Relaxed structures from a DFT study of interstitial H in amorphous In-Ga oxide (In:Ga = 1:2)

They can include metastable forms and reference structures, such as a clean host or a free molecule. Learned potentials proposed many of the starting structures, and made any amorphous part.

A periodic cell (Ga48HIn24O108, charge +1), relaxed in r2SCAN:
181
Lattice="13.1128 0 0 0 13.1128 0 0 0 13.1128" pbc="T T T"
Ga 6.115 8.515 0.037
O 12.331 12.551 0.029
O 7.733 11.743 0.062
Ga 2.008 6.944 0.281
In 11.594 10.594 0.348
In 6.989 5.044 0.383
O 1.966 11.033 0.365
O 10.727 4.097 0.52
O 11.325 7.198 0.521
O 8.042 3.204 0.613
In 12.825 3.939 0.596
O 3.379 5.784 0.623
Ga 0.981 12.626 0.606
O 2.984 2.715 0.961
In 9.301 7.49 1.043
O 7.652 8.773 1.031
O 5.907 0.734 1.062
In 11.207 0.978 1.116
O 4.662 8.771 1.12
In 3.952 10.922 1.309
Ga 4.236 1.495 1.54
O 1.037 7.812 1.535
O 10.085 9.756 1.5
O 12.902 2.078 1.642
H 8.255 0.258 1.692
Ga 9.357 3.785 1.806
In 8.212 10.718 1.801
Ga 12.505 7.035 1.912
In 3.854 4.381 2.119
O 8.345 5.374 2.087
O 12.863 5.264 2.196
O 5.591 5.814 2.225
O 3.753 12.959 2.249
O 12.584 10.32 2.352
O 9.999 2.221 2.476
O 5.886 11.132 2.462
O 10.771 12.585 2.497
O 0.704 12.836 2.473
O 8.079 12.916 2.527
Ga 4.76 7.576 2.571
Ga 6.164 12.976 2.715
O 4.805 2.672 2.892
O 10.031 7.616 3.002
O 2.854 10.435 3.029
In 1.294 9.143 3.094
Ga 11.014 9.268 3.12
Ga 0.209 1.515 3.387
O 3.161 7.306 3.377
O 12.487 8.052 3.525
Ga 12.249 11.832 3.473
O 2.376 4.121 3.586
Ga 0.642 4.672 3.635
Ga 6.882 5.351 3.551
O 5.931 8.383 3.772
O 8.074 10.165 3.83
In 2.379 12.394 3.773
In 9.897 0.788 4.008
O 7.163 3.585 4.004
Ga 6.217 10.166 4.042
O 12.79 3.183 4.146
O 1.842 1.326 4.33
O 5.952 0.556 4.393
O 10.818 10.575 4.44
O 12.093 0.489 4.47
Ga 5.762 2.422 4.548
Ga 9.623 6.62 4.479
O 10.035 4.815 4.618
O 7.807 6.543 4.613
O 0.37 11.408 4.937
Ga 2.625 2.845 4.952
O 0.478 5.847 4.955
O 5.417 5.792 4.987
Ga 9.12 11.032 5.04
Ga 11.357 3.613 5.211
Ga 3.073 7.416 5.207
O 1.572 8.573 5.243
O 8.616 12.777 5.193
Ga 6.268 7.421 5.415
O 10.104 2.285 5.519
O 4.335 3.177 5.558
In 12.671 7.554 5.616
O 5.998 11.077 5.593
O 2.86 11.771 5.635
In 8.453 3.504 5.663
O 10.513 7.569 5.798
O 4.566 8.257 5.975
Ga 6.945 0.124 6.165
O 6.848 2.081 6.247
Ga 4.363 4.957 6.251
O 2.787 5.921 6.262
Ga 4.447 11.551 6.448
In 12.823 12.825 6.355
O 1.754 3.445 6.486
In 1.497 10.234 6.492
Ga 0.971 5.142 6.628
O 12.211 4.255 6.67
O 9.152 10.293 6.759
O 7.247 7.902 6.926
Ga 10.581 9.049 6.988
O 12.412 9.114 7.016
O 7.713 4.678 7.14
O 5.065 13.096 7.194
O 0.068 6.53 7.486
O 10.977 12.788 7.473
O 13.048 1.337 7.612
O 3.547 10.339 7.616
Ga 4.692 8.805 7.724
O 7.802 12.576 7.724
O 4.987 4.776 7.933
In 8.508 6.368 7.933
Ga 7.762 9.431 7.92
O 0.936 11.645 7.941
Ga 1.299 2.488 8.027
In 6.367 3.243 8.138
O 9.495 8.182 8.303
Ga 9.504 11.82 8.306
Ga 11.8 4.319 8.431
O 6.035 9.878 8.404
Ga 4.125 0.678 8.638
O 1.594 8.997 8.603
Ga 11.532 0.987 8.688
O 8.15 2.346 8.745
O 10.068 5.049 8.698
O 4.393 7.326 8.681
O 2.701 1.723 8.778
Ga 0.159 7.841 8.757
O 0.501 3.988 8.902
O 10.932 10.501 8.854
O 11.064 2.687 9.08
Ga 2.478 10.707 9.232
O 5.566 1.599 9.358
Ga 9.396 3.434 9.365
O 8.527 10.376 9.378
In 7.435 0.514 9.503
Ga 5.406 5.843 9.479
In 12.697 11.266 9.501
O 7.215 6.604 9.628
Ga 10.181 9.064 9.833
O 3.685 12.316 9.819
O 9.472 13.072 9.818
O 11.849 8.209 9.929
O 12.101 0.041 10.208
O 6.067 4.11 10.177
O 1.009 6.766 10.165
In 2.925 7.703 10.155
O 3.608 9.686 10.325
In 5.38 10.621 10.297
O 1.246 10.957 10.664
In 0.87 4.702 10.842
O 6.698 12.12 10.794
O 4.272 6.264 10.914
O 11.738 5.326 11.07
Ga 5.533 2.637 11.159
O 9.227 3.562 11.188
O 2.815 3.924 11.314
Ga 7.829 7.189 11.252
O 9.168 8.518 11.31
Ga 10.609 12.879 11.289
In 8.271 10.578 11.498
O 6.5 9.348 11.56
Ga 3.449 12.931 11.593
O 7.031 1.443 11.662
In 12.419 7.281 11.741
O 4.136 1.551 11.764
O 10.328 11.12 11.795
Ga 10.258 4.879 12.013
O 0.535 2.987 12.105
Ga 4.042 4.996 12.15
O 2.36 8.267 12.18
Ga 1.427 9.854 12.167
Ga 8.581 2.227 12.3
Ga 2.341 2.397 12.336
O 12.799 9.305 12.385
O 1.973 0.493 12.497
O 9.969 1.016 12.536
O 8.886 6.066 12.455
O 6.462 6.819 12.508
O 4.657 11.852 12.556
Ga 6.349 12.866 12.587
O 0.663 5.83 12.742
O 5.37 3.9 12.803

A periodic cell (Ga48HIn24O108, charge +1), relaxed in HSE06:
181
Lattice="13.1128 0 0 0 13.1128 0 0 0 13.1128" pbc="T T T"
Ga 6.134 8.521 0.041
O 7.707 11.703 0.05
O 12.336 12.543 0.056
Ga 2.012 6.945 0.278
O 1.966 11.039 0.35
In 6.982 5.048 0.384
In 11.603 10.592 0.351
O 10.721 4.111 0.536
O 11.333 7.21 0.528
O 8.037 3.215 0.59
In 12.805 3.933 0.607
O 3.367 5.768 0.618
Ga 0.989 12.628 0.617
O 3.01 2.717 0.955
In 9.315 7.482 1.045
O 7.677 8.761 1.025
O 5.892 0.716 1.076
In 11.203 0.964 1.126
O 4.691 8.784 1.13
In 3.943 10.946 1.316
O 1.052 7.811 1.54
O 10.1 9.766 1.503
Ga 4.228 1.483 1.567
H 8.299 0.229 1.676
O 12.866 2.084 1.662
Ga 9.339 3.77 1.797
In 8.223 10.697 1.783
Ga 12.522 7.036 1.906
In 3.846 4.376 2.117
O 8.326 5.355 2.083
O 12.89 5.268 2.181
O 5.575 5.816 2.233
O 3.679 12.963 2.222
O 12.588 10.323 2.358
O 9.964 2.204 2.47
O 5.86 11.154 2.476
O 10.786 12.605 2.525
O 0.692 12.845 2.483
O 8.107 12.876 2.495
Ga 4.77 7.59 2.579
Ga 6.222 12.979 2.712
O 4.799 2.677 2.895
O 10.033 7.616 2.992
O 2.824 10.45 3.008
In 1.292 9.144 3.088
Ga 11.021 9.268 3.115
Ga 0.198 1.522 3.4
O 3.175 7.332 3.385
O 12.492 8.053 3.515
Ga 12.255 11.834 3.477
O 2.369 4.124 3.581
Ga 0.639 4.678 3.635
Ga 6.87 5.358 3.553
O 5.927 8.399 3.79
O 8.066 10.194 3.814
In 2.361 12.399 3.773
In 9.925 0.803 4.028
O 7.148 3.598 4.02
Ga 6.217 10.183 4.038
O 12.779 3.2 4.148
O 1.837 1.339 4.329
O 5.984 0.572 4.377
O 10.811 10.57 4.43
O 12.095 0.503 4.493
Ga 9.62 6.617 4.463
Ga 5.755 2.428 4.551
O 10.026 4.818 4.621
O 7.806 6.553 4.596
O 0.464 5.856 4.947
O 0.361 11.429 4.947
Ga 2.613 2.857 4.955
O 5.431 5.8 4.995
Ga 9.122 11.039 5.029
Ga 11.352 3.633 5.218
Ga 3.078 7.432 5.209
O 1.577 8.591 5.238
O 8.627 12.786 5.179
Ga 6.276 7.427 5.421
O 10.097 2.308 5.517
O 4.324 3.187 5.549
In 12.684 7.574 5.611
O 5.994 11.086 5.59
O 2.864 11.748 5.612
In 8.446 3.511 5.655
O 10.528 7.558 5.764
O 4.571 8.247 5.994
Ga 6.956 0.133 6.163
Ga 4.367 4.963 6.245
O 2.792 5.922 6.238
O 6.844 2.087 6.251
Ga 4.443 11.554 6.44
In 12.809 12.827 6.364
O 1.736 3.46 6.488
In 1.487 10.247 6.486
Ga 0.97 5.16 6.612
O 12.203 4.278 6.676
O 9.155 10.284 6.744
O 7.269 7.891 6.927
Ga 10.564 9.025 6.941
O 12.383 9.138 6.979
O 7.76 4.656 7.167
O 5.056 13.094 7.189
O 0.104 6.56 7.466
O 10.984 12.775 7.501
O 13.052 1.331 7.622
O 3.544 10.345 7.612
Ga 4.672 8.803 7.736
O 7.815 12.586 7.717
O 5.023 4.784 7.911
Ga 7.76 9.431 7.904
O 0.916 11.65 7.922
Ga 1.293 2.498 8.029
In 8.508 6.36 7.956
In 6.372 3.235 8.141
O 9.514 8.169 8.283
Ga 9.506 11.809 8.329
Ga 11.789 4.292 8.431
O 6.032 9.856 8.404
Ga 4.122 0.671 8.638
O 1.588 9.009 8.59
Ga 11.545 0.981 8.697
O 2.709 1.727 8.735
O 10.074 5.042 8.726
O 4.386 7.322 8.693
O 8.131 2.341 8.786
Ga 0.193 7.82 8.777
O 0.475 3.971 8.93
O 10.937 10.508 8.918
O 11.041 2.67 9.059
Ga 2.485 10.69 9.232
O 5.569 1.584 9.351
Ga 9.388 3.43 9.371
O 8.517 10.372 9.353
In 7.423 0.498 9.497
Ga 5.407 5.833 9.477
In 12.707 11.285 9.489
O 7.221 6.585 9.64
Ga 10.209 9.028 9.81
O 3.667 12.316 9.82
O 9.444 13.047 9.841
O 11.868 8.169 9.928
O 12.083 0.035 10.219
O 6.046 4.092 10.16
O 1.046 6.754 10.162
In 2.946 7.692 10.178
O 3.626 9.674 10.308
In 5.393 10.601 10.292
O 1.242 10.934 10.647
O 6.684 12.109 10.787
In 0.86 4.702 10.857
O 4.286 6.254 10.918
O 11.742 5.327 11.103
Ga 5.534 2.623 11.152
O 9.241 3.551 11.194
O 2.797 3.931 11.321
Ga 7.837 7.192 11.255
O 9.17 8.52 11.273
Ga 10.592 12.874 11.298
In 8.28 10.577 11.471
O 6.513 9.347 11.561
Ga 3.444 12.938 11.591
O 7.023 1.427 11.673
O 4.119 1.56 11.737
In 12.417 7.276 11.754
O 10.306 11.138 11.843
Ga 10.253 4.875 12.023
O 0.541 3.005 12.135
Ga 4.038 4.986 12.148
O 2.361 8.274 12.181
Ga 1.419 9.856 12.166
Ga 8.575 2.218 12.293
Ga 2.344 2.4 12.344
O 12.796 9.303 12.387
O 1.971 0.499 12.501
O 9.97 1.019 12.547
O 8.899 6.077 12.459
O 6.482 6.824 12.518
O 4.646 11.865 12.562
Ga 6.342 12.846 12.591
O 0.66 5.852 12.737
O 5.382 3.91 12.784

A periodic cell (Ga48HIn24O108, charge -1), relaxed in r2SCAN:
181
Lattice="13.1128 0 0 0 13.1128 0 0 0 13.1128" pbc="T T T"
O 12.615 12.435 0.019
In 7.262 4.981 0.078
Ga 6.223 8.567 0.092
O 7.801 11.82 0.079
O 11.003 3.923 0.187
Ga 1.984 6.905 0.217
O 2.067 10.981 0.307
In 11.747 10.575 0.434
In 13.045 3.817 0.547
O 11.274 7.065 0.5
O 3.331 5.739 0.604
O 8.347 3.26 0.67
Ga 1.265 12.646 0.732
O 3.029 2.78 0.89
O 7.791 9.043 0.924
In 11.421 0.751 1.026
O 5.787 0.723 1.145
In 9.249 7.545 1.094
O 4.727 8.782 1.151
In 3.975 10.916 1.324
O 1.022 7.734 1.496
O 10.237 9.634 1.504
Ga 4.104 1.437 1.588
O 13.082 1.989 1.609
Ga 9.867 3.673 1.701
O 8.005 5.88 1.797
In 8.635 11.01 1.822
Ga 12.505 6.924 1.857
O 3.156 12.983 1.882
O 12.98 5.172 2.132
In 3.786 4.378 2.175
O 10.304 1.991 2.265
O 10.783 12.271 2.291
O 5.302 5.859 2.458
O 12.681 10.161 2.475
O 0.563 12.749 2.545
Ga 4.673 7.646 2.645
O 5.717 11.318 2.556
O 8.226 12.963 2.562
Ga 6.442 13.062 2.724
H 10.087 4.743 2.754
O 4.559 2.573 3.015
O 2.809 10.412 3.01
O 9.929 7.613 3.092
In 1.378 8.952 3.153
Ga 11.069 9.147 3.178
Ga 6.941 5.473 3.252
Ga 0.101 1.474 3.415
O 3.055 7.442 3.463
O 12.474 7.845 3.522
Ga 12.217 11.718 3.482
O 2.278 4.123 3.619
Ga 0.524 4.604 3.704
In 9.757 0.737 3.821
O 5.888 8.459 3.81
O 8.098 10.221 3.758
In 2.268 12.326 3.768
O 6.997 3.747 3.947
Ga 6.249 10.257 3.982
O 12.615 3.136 4.155
O 1.756 1.285 4.347
O 11.934 0.392 4.408
O 5.995 0.627 4.375
O 10.822 10.513 4.46
Ga 5.701 2.482 4.569
O 7.63 6.492 4.635
Ga 9.476 6.717 4.606
Ga 2.613 2.802 4.912
O 0.353 11.399 5.014
O 9.96 5.007 5.117
O 0.25 5.683 5.092
Ga 9.113 11.009 5.051
O 9.907 2.347 5.262
Ga 11.248 3.62 5.332
O 4.913 6.095 5.268
Ga 3.16 7.331 5.339
O 1.519 8.475 5.329
O 8.683 12.766 5.269
Ga 6.147 7.482 5.462
O 4.279 3.23 5.603
In 8.322 3.635 5.599
O 6.075 11.159 5.586
O 2.909 11.72 5.582
In 12.616 7.486 5.656
O 10.466 7.736 5.796
O 4.49 8.512 6.014
Ga 6.967 0.134 6.125
O 6.808 2.133 6.219
In 12.739 12.826 6.33
O 1.721 3.37 6.443
Ga 4.49 11.566 6.422
Ga 4.132 4.941 6.465
O 2.549 5.934 6.48
In 1.554 10.203 6.487
O 12.147 4.019 6.844
Ga 0.813 5.012 6.778
O 9.146 10.324 6.796
O 7.265 7.945 6.889
O 7.513 4.745 7.119
O 12.442 9.015 7.105
Ga 10.598 9.103 7.081
O 5.039 0.026 7.178
O 10.955 12.849 7.494
O 13.097 1.259 7.64
O 12.844 6.36 7.665
O 3.571 10.434 7.656
O 7.762 12.587 7.731
Ga 4.674 8.873 7.796
In 8.464 6.368 7.908
Ga 1.325 2.446 8.007
Ga 7.773 9.428 7.97
O 0.978 11.593 7.96
In 6.353 3.24 8.132
O 4.819 4.657 8.103
O 9.472 8.189 8.348
Ga 9.474 11.851 8.268
O 1.646 8.919 8.545
O 6.059 9.894 8.461
O 8.161 2.301 8.639
Ga 11.81 4.561 8.603
O 4.415 7.301 8.63
Ga 4.146 0.681 8.659
Ga 11.569 1.038 8.715
O 9.938 5.024 8.671
Ga 0.135 7.843 8.722
O 2.713 1.713 8.823
O 0.638 4.033 8.811
O 10.94 10.499 8.776
O 11.144 2.74 9.158
Ga 2.475 10.719 9.22
Ga 9.411 3.351 9.302
O 5.591 1.616 9.385
O 8.556 10.394 9.434
In 7.442 0.52 9.517
Ga 5.43 5.838 9.496
In 12.703 11.25 9.479
O 7.191 6.672 9.589
O 3.718 12.322 9.845
O 9.473 13.076 9.793
Ga 10.172 9.121 9.861
O 11.86 8.27 9.957
O 1.041 6.779 10.132
In 2.953 7.697 10.118
O 12.11 0.007 10.193
O 6.211 4.131 10.202
O 3.635 9.676 10.268
In 5.383 10.676 10.349
O 1.231 10.867 10.638
O 11.806 5.259 10.698
In 1.027 4.708 10.753
O 6.722 12.168 10.827
O 4.348 6.312 10.944
O 9.232 3.44 11.131
Ga 5.63 2.664 11.184
Ga 7.903 7.189 11.195
Ga 10.601 12.802 11.231
O 2.973 3.957 11.264
O 9.193 8.529 11.33
O 6.476 9.402 11.581
In 8.273 10.551 11.598
Ga 3.525 12.935 11.616
In 12.397 7.245 11.708
O 7.102 1.474 11.764
O 4.231 1.56 11.757
Ga 10.384 4.758 11.778
O 10.395 11.067 11.823
O 0.685 2.975 11.966
Ga 2.472 2.395 12.24
Ga 4.142 5.031 12.185
O 9.009 5.955 12.204
O 2.404 8.233 12.154
Ga 1.45 9.812 12.161
O 2.027 0.506 12.423
Ga 8.728 2.149 12.38
O 12.847 9.218 12.438
O 10.109 0.941 12.493
O 6.606 6.888 12.508
O 0.632 5.794 12.646
O 4.725 11.854 12.563
Ga 6.396 12.909 12.652
O 5.5 3.934 12.794

A periodic cell (Ga48HIn24O108, charge -1), relaxed in HSE06:
181
Lattice="13.1128 0 0 0 13.1128 0 0 0 13.1128" pbc="T T T"
O 12.583 12.426 0.037
In 7.246 4.996 0.08
Ga 6.223 8.567 0.088
O 7.779 11.777 0.059
O 10.98 3.933 0.201
Ga 1.981 6.904 0.221
O 2.074 10.991 0.294
In 11.721 10.567 0.426
O 11.267 7.094 0.516
O 8.33 3.276 0.643
In 13.007 3.822 0.561
O 3.322 5.73 0.602
Ga 1.232 12.626 0.716
O 3.06 2.774 0.899
In 11.399 0.759 1.032
O 7.784 8.993 0.955
O 5.816 0.721 1.142
In 9.249 7.522 1.126
O 4.74 8.792 1.159
In 3.978 10.933 1.331
O 1.032 7.732 1.509
O 10.22 9.673 1.525
Ga 4.14 1.441 1.6
O 13.038 1.998 1.62
Ga 9.833 3.668 1.7
O 7.985 5.879 1.797
In 8.541 10.932 1.812
Ga 12.506 6.941 1.862
O 3.232 12.981 1.925
O 12.975 5.186 2.128
O 10.247 1.984 2.248
In 3.788 4.38 2.175
O 10.827 12.336 2.353
O 5.293 5.868 2.464
O 12.677 10.178 2.466
O 0.606 12.761 2.537
O 5.737 11.306 2.556
O 8.24 12.885 2.557
Ga 4.678 7.659 2.653
Ga 6.463 13.052 2.715
H 10.061 4.743 2.752
O 4.597 2.599 3
O 2.789 10.427 2.989
O 9.951 7.618 3.095
In 1.379 8.964 3.148
Ga 11.074 9.171 3.178
Ga 6.929 5.483 3.264
Ga 0.118 1.486 3.417
O 3.062 7.47 3.472
O 12.483 7.873 3.521
Ga 12.25 11.736 3.481
O 2.279 4.129 3.61
Ga 0.528 4.622 3.693
In 9.777 0.705 3.796
O 5.875 8.472 3.832
O 8.089 10.202 3.785
In 2.298 12.348 3.758
O 7.001 3.764 3.965
Ga 6.244 10.264 4.004
O 12.628 3.155 4.146
O 1.775 1.305 4.335
O 11.976 0.42 4.424
O 6.034 0.642 4.358
O 10.829 10.516 4.465
Ga 5.709 2.49 4.564
O 7.641 6.512 4.623
Ga 9.489 6.707 4.598
Ga 2.605 2.823 4.919
Ga 9.125 11.005 5.046
O 0.351 11.418 5.026
O 9.96 4.992 5.093
O 0.265 5.713 5.071
O 9.911 2.338 5.236
Ga 11.247 3.611 5.309
O 4.939 6.1 5.256
Ga 3.165 7.349 5.338
O 1.524 8.503 5.329
O 8.698 12.762 5.254
Ga 6.157 7.486 5.468
O 4.277 3.239 5.586
In 8.334 3.619 5.589
O 6.061 11.187 5.586
O 2.917 11.716 5.562
In 12.633 7.507 5.654
O 10.484 7.713 5.786
O 4.498 8.498 6.036
Ga 6.987 0.138 6.106
O 6.81 2.134 6.219
In 12.725 12.837 6.322
Ga 4.153 4.952 6.442
O 2.569 5.934 6.448
Ga 4.483 11.583 6.435
O 1.718 3.386 6.455
In 1.563 10.23 6.47
Ga 0.819 5.032 6.744
O 12.155 4.032 6.814
O 9.156 10.311 6.793
O 7.275 7.931 6.9
O 7.573 4.716 7.132
O 12.425 9.006 7.113
Ga 10.588 9.075 7.064
O 5.023 0.032 7.193
O 10.971 12.827 7.511
O 13.106 1.245 7.644
O 12.887 6.366 7.642
O 3.563 10.436 7.651
O 7.777 12.592 7.713
Ga 4.657 8.873 7.813
In 8.469 6.354 7.926
Ga 1.316 2.454 8.012
Ga 7.766 9.422 7.961
O 0.983 11.574 7.967
In 6.364 3.236 8.131
O 4.863 4.675 8.067
O 9.478 8.172 8.34
Ga 9.477 11.835 8.277
O 6.053 9.881 8.469
Ga 11.813 4.516 8.577
O 4.408 7.303 8.649
O 1.646 8.91 8.554
Ga 4.137 0.68 8.675
Ga 11.582 1.023 8.716
O 8.152 2.296 8.663
O 9.96 5.016 8.679
Ga 0.146 7.828 8.73
O 2.711 1.719 8.802
O 0.599 4.008 8.845
O 10.942 10.492 8.813
O 11.13 2.72 9.124
Ga 2.458 10.692 9.218
Ga 9.41 3.348 9.3
O 5.595 1.609 9.38
O 8.551 10.387 9.407
In 7.432 0.505 9.495
Ga 5.426 5.833 9.494
In 12.703 11.258 9.468
O 7.197 6.649 9.595
Ga 10.186 9.091 9.847
O 9.453 13.05 9.801
O 3.703 12.323 9.861
O 11.865 8.239 9.964
O 1.052 6.762 10.135
In 2.951 7.687 10.13
O 6.188 4.117 10.183
O 12.096 13.11 10.198
O 3.639 9.666 10.252
In 5.373 10.671 10.349
O 1.211 10.842 10.633
O 11.799 5.269 10.738
In 0.997 4.705 10.772
O 6.707 12.165 10.808
O 4.341 6.297 10.94
O 9.246 3.433 11.125
Ga 5.63 2.653 11.175
Ga 7.908 7.182 11.195
Ga 10.586 12.801 11.235
O 2.937 3.963 11.279
O 9.176 8.537 11.302
O 6.474 9.429 11.598
In 8.271 10.563 11.552
Ga 3.521 12.945 11.624
O 4.211 1.574 11.739
In 12.391 7.24 11.72
O 7.097 1.464 11.762
Ga 10.371 4.758 11.787
O 10.374 11.076 11.839
O 0.679 2.988 12.008
Ga 4.127 5.022 12.181
O 8.998 5.953 12.206
O 2.391 8.234 12.155
Ga 1.436 9.81 12.167
Ga 2.464 2.403 12.266
Ga 8.718 2.151 12.37
O 2.032 0.51 12.457
O 10.102 0.946 12.492
O 6.604 6.896 12.496
O 12.836 9.214 12.454
O 4.721 11.872 12.572
Ga 6.399 12.897 12.646
O 0.619 5.811 12.656
O 5.506 3.948 12.77

A periodic cell (Ga48HIn24O108, charge -1), relaxed in r2SCAN:
181
Lattice="13.1128 0 0 0 13.1128 0 0 0 13.1128" pbc="T T T"
O 7.681 11.75 0.011
Ga 6.177 8.611 0.099
O 12.465 12.6 0.088
Ga 2.007 6.958 0.277
In 6.995 5.074 0.442
In 11.732 10.67 0.414
O 1.958 11.036 0.382
O 11.349 7.192 0.547
O 10.725 4.151 0.583
O 8.028 3.203 0.675
In 12.824 3.929 0.68
O 3.389 5.822 0.656
Ga 1.135 12.71 0.712
O 3.01 2.754 0.91
In 9.344 7.653 0.981
O 7.75 8.986 0.969
O 5.8 0.668 1.065
In 11.262 0.962 1.147
O 4.689 8.812 1.136
In 3.942 10.987 1.294
O 1.02 7.82 1.521
O 10.205 9.757 1.485
Ga 4.166 1.464 1.563
O 12.959 2.066 1.705
In 8.508 10.998 1.768
Ga 9.359 3.785 1.864
Ga 12.53 6.976 1.935
O 3.289 13.005 1.968
In 3.79 4.357 2.187
O 8.306 5.337 2.16
O 5.559 5.785 2.228
O 12.92 5.23 2.279
O 12.646 10.299 2.441
O 10.797 12.49 2.446
O 10.11 2.254 2.493
Ga 4.729 7.548 2.539
O 5.789 11.255 2.455
O 8.227 12.959 2.524
O 0.641 12.841 2.569
Ga 6.436 13.039 2.681
O 4.833 2.63 2.85
O 9.993 7.63 2.98
O 2.859 10.436 3.016
In 1.339 9.1 3.101
Ga 11.051 9.236 3.14
O 3.125 7.375 3.376
Ga 0.208 1.506 3.486
O 12.486 7.996 3.538
Ga 12.243 11.822 3.536
Ga 6.838 5.323 3.571
O 2.46 4.128 3.675
Ga 0.762 4.607 3.714
O 5.944 8.328 3.712
O 8.126 10.168 3.697
In 2.341 12.363 3.786
In 9.756 0.728 3.886
Ga 6.269 10.128 3.854
O 7.11 3.558 4.029
O 12.817 3.159 4.221
O 5.957 0.526 4.357
Ga 9.59 6.573 4.412
O 12.012 0.464 4.49
O 1.788 1.228 4.546
Ga 5.713 2.377 4.523
O 10.003 4.768 4.528
O 10.803 10.538 4.459
O 7.779 6.505 4.644
O 0.411 5.771 5.023
O 5.367 5.77 4.969
Ga 9.073 10.981 5.023
O 0.366 11.442 5.027
Ga 11.318 3.577 5.18
Ga 3.039 7.391 5.216
O 1.546 8.566 5.258
O 8.622 12.729 5.253
O 10.054 2.238 5.447
Ga 6.235 7.411 5.396
O 6.078 10.801 5.528
O 4.339 3.093 5.628
In 8.437 3.475 5.648
In 12.67 7.523 5.629
O 2.944 11.672 5.58
Ga 2.684 2.259 5.773
O 10.489 7.491 5.754
O 4.546 8.225 5.962
Ga 7.004 0.119 6.195
O 6.86 2.043 6.25
Ga 4.264 4.912 6.192
O 2.733 5.923 6.274
Ga 4.55 11.374 6.318
In 12.83 12.915 6.386
In 1.494 10.246 6.495
O 12.066 4.262 6.686
Ga 0.872 5.088 6.717
O 9.123 10.229 6.734
O 1.74 3.476 6.805
O 7.196 7.869 6.942
Ga 10.521 8.967 6.907
O 12.336 9.106 7.01
O 7.696 4.652 7.123
O 5.262 12.879 7.08
O 2.804 1.29 7.405
O 0.037 6.554 7.505
O 3.559 10.31 7.586
O 10.999 12.79 7.552
O 13.041 1.378 7.708
Ga 4.685 8.777 7.708
O 7.867 12.571 7.765
O 4.952 4.796 7.879
Ga 7.744 9.425 7.894
In 8.445 6.347 7.951
O 0.959 11.655 7.97
In 6.31 3.231 8.072
Ga 1.362 2.392 8.34
O 9.479 8.153 8.285
Ga 4.171 0.565 8.352
O 6.023 9.854 8.401
Ga 9.522 11.827 8.38
Ga 11.697 4.311 8.457
O 1.567 9.022 8.586
Ga 11.526 1.014 8.745
O 4.356 7.328 8.692
O 8.079 2.362 8.797
O 9.978 5.055 8.776
Ga 0.146 7.853 8.775
O 0.355 4.101 8.951
O 10.916 10.543 8.97
O 10.969 2.684 9.131
O 5.465 1.567 9.206
Ga 2.465 10.757 9.186
O 8.509 10.34 9.383
In 7.387 0.525 9.503
Ga 9.313 3.444 9.45
Ga 5.362 5.829 9.457
In 12.7 11.31 9.527
O 7.173 6.604 9.663
O 3.579 12.421 9.682
H 1.891 2.071 9.773
Ga 10.168 9.034 9.808
O 11.829 8.196 9.936
O 9.414 13.05 9.904
O 6.03 4.086 10.099
O 1.004 6.822 10.203
In 2.923 7.732 10.178
O 12.078 0.066 10.266
O 3.59 9.738 10.3
In 5.394 10.592 10.299
O 1.264 10.986 10.662
O 6.654 12.13 10.761
In 0.789 4.731 10.871
O 4.289 6.286 10.928
O 11.685 5.376 11.124
Ga 5.533 2.692 11.18
O 9.175 3.583 11.272
O 2.772 4.005 11.341
Ga 7.77 7.237 11.284
O 9.181 8.513 11.317
Ga 10.583 12.898 11.338
O 6.524 9.311 11.532
In 8.296 10.58 11.508
Ga 3.434 12.994 11.49
O 7.002 1.463 11.659
O 4.112 1.61 11.664
In 12.406 7.314 11.768
O 10.324 11.178 11.943
Ga 10.226 4.912 12.081
O 0.499 3.021 12.152
Ga 4.027 5.036 12.186
O 2.392 8.303 12.199
Ga 1.446 9.889 12.16
Ga 2.315 2.434 12.311
O 1.969 0.529 12.432
Ga 8.56 2.208 12.378
O 12.815 9.339 12.371
O 8.859 6.111 12.506
O 4.609 11.871 12.454
O 10.011 1.069 12.567
O 6.465 6.881 12.61
Ga 6.309 12.87 12.575
O 5.409 3.948 12.74
O 0.648 5.856 12.767
